Relaxed structures from a DFT study of the reaction GeH2* → GeH* + H* (decomposition of an adsorbed fragment; the group's H moves to a surface Si atom that is two bonds from its site) bridging the two atoms of one dimer (Si and Si) on otherwise clean Si0.5Ge0.5(001)-2×1, strained to the lattice of Si (−2.0%)

They can include metastable forms and reference structures, such as a clean host or a free molecule. Learned potentials proposed many of the starting structures, and made any amorphous part.

A slab (Ge56H34Si57), relaxed in r2SCAN+rVV10 with the first 64 atoms held:
147
Lattice="15.3748 0 0 0 15.3748 0 0 0 25" pbc="T T F"
H 1.922 0.803 6.033
H 5.766 0.766 6
H 9.609 0.803 6.033
H 13.453 0.766 6
H 1.922 3.04 6.033
H 9.609 3.04 6.033
H 5.766 3.078 6
H 13.453 3.078 6
H 1.922 4.647 6.033
H 5.766 4.647 6.033
H 9.609 4.61 6
H 13.453 4.61 6
H 1.922 6.884 6.033
H 5.766 6.884 6.033
H 9.609 6.921 6
H 13.453 6.921 6
H 1.922 8.453 6
H 5.766 8.453 6
H 9.609 8.453 6
H 13.453 8.491 6.033
H 13.453 10.728 6.033
H 1.922 10.765 6
H 5.766 10.765 6
H 9.609 10.765 6
H 1.922 12.335 6.033
H 5.766 12.335 6.033
H 9.609 12.297 6
H 13.453 12.335 6.033
H 1.922 14.571 6.033
H 5.766 14.571 6.033
H 9.609 14.609 6
H 13.453 14.571 6.033
Si 1.922 1.922 7.018
Ge 5.766 1.922 7.018
Si 9.609 1.922 7.018
Ge 13.453 1.922 7.018
Si 1.922 5.766 7.018
Si 5.766 5.766 7.018
Ge 9.609 5.766 7.018
Ge 13.453 5.766 7.018
Ge 1.922 9.609 7.018
Ge 5.766 9.609 7.018
Ge 9.609 9.609 7.018
Si 13.453 9.609 7.018
Si 1.922 13.453 7.018
Si 5.766 13.453 7.018
Ge 9.609 13.453 7.018
Si 13.453 13.453 7.018
Si 0 1.922 8.424
Ge 3.844 1.922 8.424
Si 7.687 1.922 8.424
Ge 11.531 1.922 8.424
Ge 0 5.766 8.424
Si 3.844 5.766 8.424
Ge 7.687 5.766 8.424
Ge 11.531 5.766 8.424
Ge 0 9.609 8.424
Si 3.844 9.609 8.424
Si 7.687 9.609 8.424
Si 11.531 9.609 8.424
Ge 0 13.453 8.424
Ge 3.844 13.453 8.424
Si 7.687 13.453 8.424
Si 11.531 13.453 8.424
Si 7.691 0.002 9.776
Si 15.344 0.028 9.807
Ge 7.625 3.817 9.839
Si 11.564 3.839 9.823
Ge 15.293 3.813 9.837
Si 3.85 3.869 9.786
Si 0.017 7.688 9.822
Ge 3.89 7.69 9.821
Ge 3.842 11.502 9.837
Si 7.668 11.531 9.786
Si 11.527 11.532 9.772
Si 15.34 11.534 9.82
Ge 3.871 0.001 9.866
Ge 7.71 7.712 9.854
Ge 11.572 7.716 9.854
Ge 11.579 15.344 9.863
Si 1.885 0.033 11.122
Ge 1.924 3.815 11.143
Si 1.932 7.723 11.128
Si 1.869 11.513 11.134
Si 9.6 11.525 11.092
Si 9.582 15.354 11.136
Ge 9.621 3.789 11.156
Si 9.647 7.708 11.209
Si 13.509 0 11.306
Si 13.399 3.812 11.296
Ge 5.686 3.854 11.323
Ge 13.528 7.71 11.32
Ge 5.784 11.523 11.307
Ge 13.42 11.55 11.264
Ge 5.833 15.372 11.309
Ge 5.798 7.705 11.361
Si 9.572 13.434 12.446
Si 1.922 1.887 12.51
Si 9.585 1.854 12.515
Ge 1.923 5.799 12.516
Si 1.909 9.619 12.477
Si 9.572 9.648 12.484
Ge 1.896 13.471 12.48
Ge 9.599 5.746 12.554
Si 13.431 1.914 12.688
Si 13.512 9.647 12.731
Si 13.478 13.472 12.717
Ge 5.707 1.919 12.801
Ge 13.525 5.724 12.761
Ge 5.786 5.765 12.839
Ge 5.771 13.45 12.81
Ge 5.778 9.634 12.856
Ge 11.447 1.834 14.037
Ge 0.041 2.044 14.027
Si 3.683 9.513 14.049
Ge 11.477 9.616 13.994
Si 0.109 9.713 14.016
Si 0.047 13.282 14.044
Si 7.827 13.326 14.048
Ge 11.441 13.635 13.991
Si 3.674 1.782 14.072
Ge 7.764 2.005 14.127
Si 0.123 5.637 14.124
Ge 11.519 5.783 14.148
Si 7.852 9.741 14.083
Si 3.721 13.617 14.081
Ge 7.811 5.665 14.2
Ge 3.756 5.944 14.179
Si 0.961 7.693 14.804
Ge 2.811 11.569 14.846
Si 8.7 15.335 14.821
Ge 2.817 3.843 14.913
Si 10.511 3.817 14.893
Ge 10.484 11.615 14.893
Ge 0.909 15.322 14.899
Si 10.78 7.738 15.24
Si 8.375 7.754 15.201
Si 0.513 11.498 15.535
Si 0.518 3.834 15.609
Si 3.157 7.798 15.605
Si 8.197 11.553 15.59
Ge 3.285 0.007 15.719
Ge 10.976 0.016 15.703
Ge 8.265 3.799 15.819
Ge 9.554 7.81 17.27
H 9.591 6.543 18.117
H 9.611 9.083 18.105

A slab (Ge56H34Si57), relaxed in r2SCAN+rVV10 with the first 64 atoms held:
147
Lattice="15.3748 0 0 0 15.3748 0 0 0 25" pbc="T T F"
H 1.922 0.803 6.033
H 5.766 0.766 6
H 9.609 0.803 6.033
H 13.453 0.766 6
H 1.922 3.04 6.033
H 9.609 3.04 6.033
H 5.766 3.078 6
H 13.453 3.078 6
H 1.922 4.647 6.033
H 5.766 4.647 6.033
H 9.609 4.61 6
H 13.453 4.61 6
H 1.922 6.884 6.033
H 5.766 6.884 6.033
H 9.609 6.921 6
H 13.453 6.921 6
H 1.922 8.453 6
H 5.766 8.453 6
H 9.609 8.453 6
H 13.453 8.491 6.033
H 13.453 10.728 6.033
H 1.922 10.765 6
H 5.766 10.765 6
H 9.609 10.765 6
H 1.922 12.335 6.033
H 5.766 12.335 6.033
H 9.609 12.297 6
H 13.453 12.335 6.033
H 1.922 14.571 6.033
H 5.766 14.571 6.033
H 9.609 14.609 6
H 13.453 14.571 6.033
Si 1.922 1.922 7.018
Ge 5.766 1.922 7.018
Si 9.609 1.922 7.018
Ge 13.453 1.922 7.018
Si 1.922 5.766 7.018
Si 5.766 5.766 7.018
Ge 9.609 5.766 7.018
Ge 13.453 5.766 7.018
Ge 1.922 9.609 7.018
Ge 5.766 9.609 7.018
Ge 9.609 9.609 7.018
Si 13.453 9.609 7.018
Si 1.922 13.453 7.018
Si 5.766 13.453 7.018
Ge 9.609 13.453 7.018
Si 13.453 13.453 7.018
Si 0 1.922 8.424
Ge 3.844 1.922 8.424
Si 7.687 1.922 8.424
Ge 11.531 1.922 8.424
Ge 0 5.766 8.424
Si 3.844 5.766 8.424
Ge 7.687 5.766 8.424
Ge 11.531 5.766 8.424
Ge 0 9.609 8.424
Si 3.844 9.609 8.424
Si 7.687 9.609 8.424
Si 11.531 9.609 8.424
Ge 0 13.453 8.424
Ge 3.844 13.453 8.424
Si 7.687 13.453 8.424
Si 11.531 13.453 8.424
Si 7.668 0 9.79
Si 15.321 0.029 9.813
Ge 7.673 3.814 9.83
Si 11.605 3.843 9.827
Ge 15.333 3.815 9.842
Si 3.892 3.867 9.786
Ge 3.828 7.688 9.821
Si 15.34 7.687 9.828
Ge 3.877 11.504 9.833
Si 7.699 11.528 9.767
Si 11.561 11.532 9.776
Si 15.368 11.534 9.813
Ge 7.668 7.715 9.852
Ge 11.533 7.719 9.851
Ge 11.548 15.343 9.86
Ge 3.835 15.373 9.873
Si 1.85 0.029 11.147
Ge 1.979 3.815 11.144
Si 1.868 7.716 11.143
Si 1.908 11.512 11.119
Si 9.622 11.523 11.076
Ge 9.664 3.799 11.156
Si 9.595 7.723 11.201
Si 9.559 15.348 11.153
Si 13.469 0.008 11.298
Ge 5.748 3.837 11.309
Si 13.447 3.83 11.307
Ge 5.737 7.701 11.342
Ge 13.469 7.714 11.33
Ge 5.837 11.528 11.287
Ge 13.472 11.546 11.27
Ge 5.79 15.366 11.318
Si 9.594 13.409 12.448
Si 1.925 1.896 12.523
Si 9.604 1.866 12.515
Ge 1.917 5.788 12.537
Ge 9.66 5.767 12.536
Si 1.906 9.629 12.468
Si 9.64 9.661 12.48
Ge 1.909 13.448 12.493
Si 13.445 1.922 12.684
Si 13.486 9.65 12.748
Si 13.501 13.483 12.701
Ge 5.722 1.919 12.814
Ge 13.486 5.737 12.787
Ge 5.744 5.758 12.807
Ge 5.75 9.634 12.816
Ge 5.795 13.433 12.813
Ge 0.043 1.868 14.04
Si 0.101 9.547 14.002
Si 7.83 9.647 14.028
Si 3.673 9.707 14.037
Ge 11.464 9.738 14.035
Ge 11.472 13.327 13.972
Ge 7.795 1.768 14.112
Si 3.689 1.998 14.083
Ge 11.477 2.062 14.057
Ge 7.783 5.809 14.142
Si 0.094 5.912 14.123
Si 3.747 13.276 14.079
Si 7.85 13.543 14.063
Si 0.049 13.57 14.069
Ge 3.756 5.635 14.222
Ge 11.466 5.672 14.16
Si 2.798 7.699 14.816
Si 0.95 11.565 14.779
Si 8.792 11.587 14.847
Si 0.954 3.893 14.851
Ge 2.856 15.31 14.882
Ge 10.551 15.365 14.859
Ge 8.789 3.793 15.006
Si 10.906 7.737 15.185
Si 8.499 7.78 15.238
Si 0.572 7.767 15.522
Si 8.269 15.295 15.61
Si 11.091 3.824 15.678
Ge 3.221 11.489 15.665
Ge 11.071 11.562 15.707
Ge 0.475 15.372 15.689
Ge 3.212 3.741 15.755
Ge 9.755 7.821 17.258
H 9.687 6.555 18.104
H 9.713 9.094 18.095

A slab (Ge56H34Si57), relaxed in r2SCAN+rVV10 with the first 64 atoms held:
147
Lattice="15.3748 0 0 0 15.3748 0 0 0 25" pbc="T T F"
H 1.922 0.803 6.033
H 5.766 0.766 6
H 9.609 0.803 6.033
H 13.453 0.766 6
H 1.922 3.04 6.033
H 9.609 3.04 6.033
H 5.766 3.078 6
H 13.453 3.078 6
H 1.922 4.647 6.033
H 5.766 4.647 6.033
H 9.609 4.61 6
H 13.453 4.61 6
H 1.922 6.884 6.033
H 5.766 6.884 6.033
H 9.609 6.921 6
H 13.453 6.921 6
H 1.922 8.453 6
H 5.766 8.453 6
H 9.609 8.453 6
H 13.453 8.491 6.033
H 13.453 10.728 6.033
H 1.922 10.765 6
H 5.766 10.765 6
H 9.609 10.765 6
H 1.922 12.335 6.033
H 5.766 12.335 6.033
H 9.609 12.297 6
H 13.453 12.335 6.033
H 1.922 14.571 6.033
H 5.766 14.571 6.033
H 9.609 14.609 6
H 13.453 14.571 6.033
Si 1.922 1.922 7.018
Ge 5.766 1.922 7.018
Si 9.609 1.922 7.018
Ge 13.453 1.922 7.018
Si 1.922 5.766 7.018
Si 5.766 5.766 7.018
Ge 9.609 5.766 7.018
Ge 13.453 5.766 7.018
Ge 1.922 9.609 7.018
Ge 5.766 9.609 7.018
Ge 9.609 9.609 7.018
Si 13.453 9.609 7.018
Si 1.922 13.453 7.018
Si 5.766 13.453 7.018
Ge 9.609 13.453 7.018
Si 13.453 13.453 7.018
Si 0 1.922 8.424
Ge 3.844 1.922 8.424
Si 7.687 1.922 8.424
Ge 11.531 1.922 8.424
Ge 0 5.766 8.424
Si 3.844 5.766 8.424
Ge 7.687 5.766 8.424
Ge 11.531 5.766 8.424
Ge 0 9.609 8.424
Si 3.844 9.609 8.424
Si 7.687 9.609 8.424
Si 11.531 9.609 8.424
Ge 0 13.453 8.424
Ge 3.844 13.453 8.424
Si 7.687 13.453 8.424
Si 11.531 13.453 8.424
Si 7.674 0.003 9.784
Si 15.323 0.027 9.81
Ge 7.661 3.821 9.841
Si 11.582 3.846 9.846
Ge 15.326 3.81 9.841
Si 3.885 3.865 9.781
Ge 3.834 7.688 9.816
Ge 11.541 7.721 9.847
Si 15.354 7.688 9.814
Ge 3.863 11.505 9.823
Si 7.707 11.521 9.781
Si 11.556 11.527 9.786
Si 15.358 11.536 9.813
Ge 3.834 0.001 9.875
Ge 7.67 7.712 9.853
Ge 11.559 15.345 9.86
Si 1.849 0.03 11.149
Ge 1.974 3.809 11.14
Si 1.875 7.716 11.137
Si 1.899 11.516 11.113
Si 9.629 11.524 11.116
Si 9.564 15.367 11.141
Ge 9.635 3.784 11.201
Si 9.605 7.721 11.199
Ge 5.801 0.008 11.309
Si 13.481 0.001 11.3
Ge 5.727 3.833 11.309
Si 13.44 3.8 11.303
Ge 5.739 7.69 11.337
Ge 13.488 7.715 11.304
Ge 5.82 11.53 11.264
Ge 13.465 11.561 11.277
Si 9.647 13.439 12.443
Si 1.929 1.896 12.529
Ge 1.925 5.787 12.525
Si 1.901 9.631 12.456
Si 9.629 9.62 12.527
Ge 1.901 13.446 12.492
Si 9.631 1.848 12.558
Ge 9.646 5.801 12.57
Si 13.427 1.903 12.699
Ge 13.525 5.73 12.731
Si 13.503 9.644 12.721
Si 13.47 13.488 12.724
Ge 5.746 1.915 12.82
Ge 5.762 5.755 12.801
Ge 5.72 9.639 12.784
Ge 5.763 13.439 12.775
Ge 0.037 1.856 14.038
Si 0.104 9.544 13.993
Si 3.661 9.714 14.028
Si 7.765 9.652 14.035
Ge 11.513 9.664 14.046
Si 7.823 13.463 14.009
Ge 11.441 13.484 14.018
Ge 11.462 1.843 14.067
Si 3.704 2.001 14.079
Ge 11.539 5.681 14.108
Si 0.105 5.899 14.105
Si 3.737 13.28 14.075
Si 0.038 13.569 14.066
Ge 7.798 2.027 14.164
Ge 3.768 5.634 14.207
Ge 7.777 5.687 14.158
Si 8.828 0.016 14.834
Si 0.957 3.876 14.841
Si 2.798 7.695 14.8
Si 0.943 11.566 14.775
Si 8.839 11.557 14.828
Ge 2.862 15.319 14.883
Si 8.343 7.72 15.183
Si 10.991 7.678 15.201
Si 10.865 3.771 15.325
Si 0.571 7.758 15.506
Ge 11.099 11.576 15.608
Ge 3.219 3.747 15.744
Ge 8.405 3.86 15.718
Ge 3.217 11.491 15.662
Ge 11.087 15.325 15.672
Ge 0.481 15.366 15.687
H 11.557 3.763 16.648
Ge 9.657 7.756 17.171
H 9.699 9.337 17.157

A slab (Ge56H34Si57), relaxed in r2SCAN+rVV10 with the first 64 atoms held:
147
Lattice="15.3748 0 0 0 15.3748 0 0 0 25" pbc="T T F"
H 1.922 0.803 6.033
H 5.766 0.766 6
H 9.609 0.803 6.033
H 13.453 0.766 6
H 1.922 3.04 6.033
H 9.609 3.04 6.033
H 5.766 3.078 6
H 13.453 3.078 6
H 1.922 4.647 6.033
H 5.766 4.647 6.033
H 9.609 4.61 6
H 13.453 4.61 6
H 1.922 6.884 6.033
H 5.766 6.884 6.033
H 9.609 6.921 6
H 13.453 6.921 6
H 1.922 8.453 6
H 5.766 8.453 6
H 9.609 8.453 6
H 13.453 8.491 6.033
H 13.453 10.728 6.033
H 1.922 10.765 6
H 5.766 10.765 6
H 9.609 10.765 6
H 1.922 12.335 6.033
H 5.766 12.335 6.033
H 9.609 12.297 6
H 13.453 12.335 6.033
H 1.922 14.571 6.033
H 5.766 14.571 6.033
H 9.609 14.609 6
H 13.453 14.571 6.033
Si 1.922 1.922 7.018
Ge 5.766 1.922 7.018
Si 9.609 1.922 7.018
Ge 13.453 1.922 7.018
Si 1.922 5.766 7.018
Si 5.766 5.766 7.018
Ge 9.609 5.766 7.018
Ge 13.453 5.766 7.018
Ge 1.922 9.609 7.018
Ge 5.766 9.609 7.018
Ge 9.609 9.609 7.018
Si 13.453 9.609 7.018
Si 1.922 13.453 7.018
Si 5.766 13.453 7.018
Ge 9.609 13.453 7.018
Si 13.453 13.453 7.018
Si 0 1.922 8.424
Ge 3.844 1.922 8.424
Si 7.687 1.922 8.424
Ge 11.531 1.922 8.424
Ge 0 5.766 8.424
Si 3.844 5.766 8.424
Ge 7.687 5.766 8.424
Ge 11.531 5.766 8.424
Ge 0 9.609 8.424
Si 3.844 9.609 8.424
Si 7.687 9.609 8.424
Si 11.531 9.609 8.424
Ge 0 13.453 8.424
Ge 3.844 13.453 8.424
Si 7.687 13.453 8.424
Si 11.531 13.453 8.424
Si 7.673 0.001 9.792
Si 15.33 0.026 9.806
Ge 7.665 3.816 9.828
Si 11.601 3.846 9.827
Ge 15.333 3.816 9.841
Si 3.892 3.867 9.784
Ge 3.821 7.69 9.816
Si 15.34 7.689 9.822
Ge 3.879 11.504 9.834
Si 7.702 11.528 9.77
Si 11.561 11.53 9.779
Si 15.364 11.532 9.817
Ge 7.671 7.711 9.86
Ge 11.523 7.717 9.86
Ge 11.554 15.345 9.857
Ge 3.838 15.372 9.87
Si 1.856 0.024 11.145
Ge 1.979 3.814 11.142
Si 1.864 7.716 11.141
Si 1.907 11.509 11.118
Si 9.626 11.514 11.082
Ge 9.655 3.814 11.152
Si 9.589 7.73 11.232
Si 9.568 15.35 11.154
Ge 5.743 3.84 11.31
Si 13.445 3.832 11.301
Ge 5.727 7.712 11.331
Ge 13.473 7.728 11.32
Ge 5.838 11.526 11.288
Ge 13.467 11.538 11.279
Ge 5.793 15.363 11.314
Si 13.481 15.368 11.283
Si 9.603 13.41 12.448
Si 1.931 1.893 12.518
Si 9.604 1.886 12.5
Ge 1.921 5.787 12.535
Si 1.898 9.627 12.468
Si 9.626 9.663 12.522
Ge 1.912 13.445 12.493
Ge 9.668 5.758 12.573
Si 13.478 1.91 12.653
Si 13.502 13.481 12.703
Ge 5.721 1.914 12.804
Ge 5.74 5.775 12.79
Ge 13.505 5.75 12.765
Ge 5.751 9.632 12.819
Si 13.462 9.644 12.766
Ge 5.797 13.432 12.811
Ge 0.055 1.868 14.035
Ge 11.506 1.959 13.994
Si 0.092 9.549 14.001
Si 3.669 9.706 14.031
Ge 11.482 13.275 13.987
Ge 7.796 1.805 14.092
Si 3.693 1.994 14.076
Si 0.098 5.921 14.121
Ge 7.753 5.905 14.14
Si 7.806 9.614 14.068
Ge 11.446 9.672 14.078
Si 3.75 13.271 14.08
Si 7.857 13.52 14.051
Si 0.052 13.572 14.068
Ge 3.762 5.64 14.215
Ge 11.516 5.821 14.157
Si 0.96 3.899 14.837
Si 2.796 7.7 14.815
Si 0.947 11.564 14.779
Si 8.773 11.553 14.857
Ge 2.862 15.307 14.881
Ge 10.53 15.307 14.85
Ge 8.505 3.862 15.161
Si 10.924 3.844 15.308
Si 8.403 7.791 15.376
Si 10.911 7.752 15.372
Si 0.571 7.773 15.524
Si 8.251 15.306 15.573
Ge 0.48 -0.001 15.688
Ge 3.218 3.742 15.744
Ge 3.218 11.484 15.663
Ge 11.048 11.521 15.731
H 11.401 3.713 16.712
Ge 9.674 7.582 17.441
H 9.691 9.168 17.525

A slab (Ge56H34Si57), relaxed in r2SCAN+rVV10 with the first 64 atoms held:
147
Lattice="15.3748 0 0 0 15.3748 0 0 0 25" pbc="T T F"
H 1.922 0.803 6.033
H 5.766 0.766 6
H 9.609 0.803 6.033
H 13.453 0.766 6
H 1.922 3.04 6.033
H 9.609 3.04 6.033
H 5.766 3.078 6
H 13.453 3.078 6
H 1.922 4.647 6.033
H 5.766 4.647 6.033
H 9.609 4.61 6
H 13.453 4.61 6
H 1.922 6.884 6.033
H 5.766 6.884 6.033
H 9.609 6.921 6
H 13.453 6.921 6
H 1.922 8.453 6
H 5.766 8.453 6
H 9.609 8.453 6
H 13.453 8.491 6.033
H 13.453 10.728 6.033
H 1.922 10.765 6
H 5.766 10.765 6
H 9.609 10.765 6
H 1.922 12.335 6.033
H 5.766 12.335 6.033
H 9.609 12.297 6
H 13.453 12.335 6.033
H 1.922 14.571 6.033
H 5.766 14.571 6.033
H 9.609 14.609 6
H 13.453 14.571 6.033
Si 1.922 1.922 7.018
Ge 5.766 1.922 7.018
Si 9.609 1.922 7.018
Ge 13.453 1.922 7.018
Si 1.922 5.766 7.018
Si 5.766 5.766 7.018
Ge 9.609 5.766 7.018
Ge 13.453 5.766 7.018
Ge 1.922 9.609 7.018
Ge 5.766 9.609 7.018
Ge 9.609 9.609 7.018
Si 13.453 9.609 7.018
Si 1.922 13.453 7.018
Si 5.766 13.453 7.018
Ge 9.609 13.453 7.018
Si 13.453 13.453 7.018
Si 0 1.922 8.424
Ge 3.844 1.922 8.424
Si 7.687 1.922 8.424
Ge 11.531 1.922 8.424
Ge 0 5.766 8.424
Si 3.844 5.766 8.424
Ge 7.687 5.766 8.424
Ge 11.531 5.766 8.424
Ge 0 9.609 8.424
Si 3.844 9.609 8.424
Si 7.687 9.609 8.424
Si 11.531 9.609 8.424
Ge 0 13.453 8.424
Ge 3.844 13.453 8.424
Si 7.687 13.453 8.424
Si 11.531 13.453 8.424
Si 7.668 -0.001 9.793
Si 15.317 0.026 9.815
Ge 7.675 3.827 9.845
Ge 15.338 3.81 9.834
Si 3.886 3.863 9.778
Si 11.596 3.853 9.841
Ge 3.825 7.689 9.812
Ge 7.661 7.714 9.85
Ge 11.536 7.717 9.844
Si 15.348 7.685 9.818
Ge 3.881 11.504 9.833
Si 7.702 11.527 9.779
Si 11.56 11.53 9.779
Si 15.371 11.534 9.813
Ge 11.547 15.345 9.86
Ge 3.835 15.373 9.874
Si 1.848 0.026 11.146
Ge 1.977 3.809 11.142
Si 1.869 7.719 11.138
Si 1.91 11.513 11.117
Si 9.631 11.557 11.093
Ge 9.662 3.823 11.208
Si 9.6 7.76 11.188
Si 9.563 15.354 11.153
Ge 5.733 3.817 11.301
Si 13.454 3.798 11.292
Ge 5.726 7.707 11.331
Ge 13.477 7.704 11.308
Ge 5.833 11.534 11.295
Ge 13.473 11.548 11.263
Ge 5.789 15.348 11.32
Si 13.464 15.362 11.301
Si 1.92 1.893 12.525
Si 9.589 1.867 12.529
Ge 1.919 5.788 12.522
Si 1.899 9.63 12.467
Si 9.6 9.672 12.481
Ge 1.905 13.447 12.495
Si 9.572 13.435 12.473
Ge 9.639 5.86 12.593
Si 13.439 1.9 12.685
Ge 13.524 5.712 12.737
Si 13.486 9.635 12.714
Si 13.472 13.469 12.718
Ge 5.714 1.903 12.811
Ge 5.707 5.749 12.767
Ge 5.743 9.626 12.812
Ge 5.812 13.431 12.837
Ge 0.035 1.847 14.043
Ge 11.464 1.983 14.049
Si 0.087 9.536 13.992
Si 3.668 9.706 14.033
Si 7.818 9.704 14.013
Ge 11.469 9.699 13.991
Ge 11.452 13.248 14.001
Ge 7.773 1.73 14.125
Si 3.683 1.984 14.082
Ge 11.55 5.611 14.148
Ge 7.699 5.793 14.149
Si 0.104 5.894 14.104
Si 3.747 13.267 14.076
Si 7.874 13.459 14.076
Si 0.038 13.556 14.061
Ge 3.746 5.629 14.213
Si 0.954 3.87 14.843
Si 2.789 7.697 14.805
Si 0.936 11.552 14.777
Ge 2.852 15.295 14.884
Ge 10.525 15.29 14.867
Ge 8.752 3.775 14.978
Si 11.002 7.69 15.097
Si 8.361 7.789 15.215
Si 8.462 11.547 15.291
Si 0.559 7.752 15.508
Si 11.05 3.775 15.615
Si 8.246 15.248 15.602
Ge 3.211 3.734 15.749
Ge 3.208 11.484 15.662
Ge 10.944 11.468 15.675
Ge 0.47 15.351 15.688
H 7.756 11.514 16.608
Ge 9.743 7.708 17.119
H 9.653 6.143 17.27

A slab (Ge56H36Si57), relaxed in r2SCAN+rVV10 with the first 64 atoms held:
149
Lattice="15.3748 0 0 0 15.3748 0 0 0 25" pbc="T T F"
H 1.922 0.803 6.033
H 5.766 0.766 6
H 9.609 0.803 6.033
H 13.453 0.766 6
H 1.922 3.04 6.033
H 9.609 3.04 6.033
H 5.766 3.078 6
H 13.453 3.078 6
H 1.922 4.647 6.033
H 5.766 4.647 6.033
H 9.609 4.61 6
H 13.453 4.61 6
H 1.922 6.884 6.033
H 5.766 6.884 6.033
H 9.609 6.921 6
H 13.453 6.921 6
H 1.922 8.453 6
H 5.766 8.453 6
H 9.609 8.453 6
H 13.453 8.491 6.033
H 13.453 10.728 6.033
H 1.922 10.765 6
H 5.766 10.765 6
H 9.609 10.765 6
H 1.922 12.335 6.033
H 5.766 12.335 6.033
H 9.609 12.297 6
H 13.453 12.335 6.033
H 1.922 14.571 6.033
H 5.766 14.571 6.033
H 9.609 14.609 6
H 13.453 14.571 6.033
Si 1.922 1.922 7.018
Ge 5.766 1.922 7.018
Si 9.609 1.922 7.018
Ge 13.453 1.922 7.018
Si 1.922 5.766 7.018
Si 5.766 5.766 7.018
Ge 9.609 5.766 7.018
Ge 13.453 5.766 7.018
Ge 1.922 9.609 7.018
Ge 5.766 9.609 7.018
Ge 9.609 9.609 7.018
Si 13.453 9.609 7.018
Si 1.922 13.453 7.018
Si 5.766 13.453 7.018
Ge 9.609 13.453 7.018
Si 13.453 13.453 7.018
Si 0 1.922 8.424
Ge 3.844 1.922 8.424
Si 7.687 1.922 8.424
Ge 11.531 1.922 8.424
Ge 0 5.766 8.424
Si 3.844 5.766 8.424
Ge 7.687 5.766 8.424
Ge 11.531 5.766 8.424
Ge 0 9.609 8.424
Si 3.844 9.609 8.424
Si 7.687 9.609 8.424
Si 11.531 9.609 8.424
Ge 0 13.453 8.424
Ge 3.844 13.453 8.424
Si 7.687 13.453 8.424
Si 11.531 13.453 8.424
Si 7.67 0 9.793
Si 15.323 0.027 9.81
Ge 7.663 3.815 9.828
Si 11.6 3.845 9.822
Ge 15.333 3.815 9.842
Si 3.892 3.867 9.786
Ge 3.833 7.688 9.822
Ge 11.534 7.72 9.849
Si 15.345 7.688 9.825
Ge 3.877 11.505 9.833
Si 7.699 11.529 9.769
Si 11.558 11.532 9.778
Si 15.366 11.533 9.815
Ge 7.674 7.714 9.856
Ge 11.545 15.342 9.86
Ge 3.838 15.373 9.874
Si 1.851 0.026 11.146
Ge 1.979 3.814 11.145
Ge 9.658 3.809 11.143
Si 1.871 7.715 11.141
Si 1.907 11.51 11.118
Si 9.622 11.524 11.083
Si 9.604 7.719 11.207
Si 9.561 15.355 11.16
Si 13.47 0.001 11.29
Ge 5.74 3.835 11.315
Si 13.44 3.828 11.298
Ge 5.741 7.695 11.345
Ge 13.473 7.72 11.321
Ge 5.836 11.528 11.288
Ge 13.467 11.545 11.274
Ge 5.792 15.37 11.321
Si 1.921 1.893 12.521
Si 9.567 1.885 12.5
Ge 1.917 5.788 12.538
Ge 9.623 5.766 12.533
Si 1.904 9.627 12.466
Si 9.637 9.659 12.486
Ge 1.908 13.446 12.494
Si 9.592 13.413 12.458
Si 13.452 1.917 12.666
Si 13.498 13.483 12.705
Ge 5.729 1.915 12.821
Ge 13.497 5.74 12.768
Ge 5.751 5.757 12.815
Ge 5.748 9.632 12.814
Si 13.481 9.647 12.751
Ge 5.793 13.433 12.813
Ge 0.04 1.869 14.036
Ge 11.462 1.97 13.993
Si 0.1 9.551 13.998
Si 7.823 9.641 14.033
Si 3.671 9.702 14.034
Ge 11.459 9.734 14.043
Ge 11.474 13.31 13.989
Ge 7.811 1.823 14.109
Si 3.687 1.993 14.076
Ge 11.466 5.747 14.11
Ge 7.8 5.759 14.128
Si 0.091 5.919 14.123
Si 3.745 13.274 14.082
Si 7.845 13.536 14.073
Si 0.047 13.574 14.071
Ge 3.759 5.632 14.222
Si 0.95 3.896 14.844
Si 2.798 7.694 14.817
Si 0.948 11.568 14.779
Si 8.785 11.578 14.858
Ge 2.849 15.309 14.88
Ge 10.501 15.322 14.869
Si 8.455 7.754 15.233
Si 10.863 7.752 15.199
Si 10.848 3.822 15.346
Ge 8.423 3.791 15.404
Si 0.57 7.773 15.52
Si 8.23 15.319 15.595
Ge 0.469 0.001 15.689
Ge 3.205 3.736 15.749
Ge 3.217 11.485 15.664
Ge 11.067 11.549 15.716
H 11.463 3.737 16.701
H 7.887 3.787 16.842
Ge 9.695 7.788 17.263
H 9.662 6.507 18.091
H 9.667 9.045 18.122
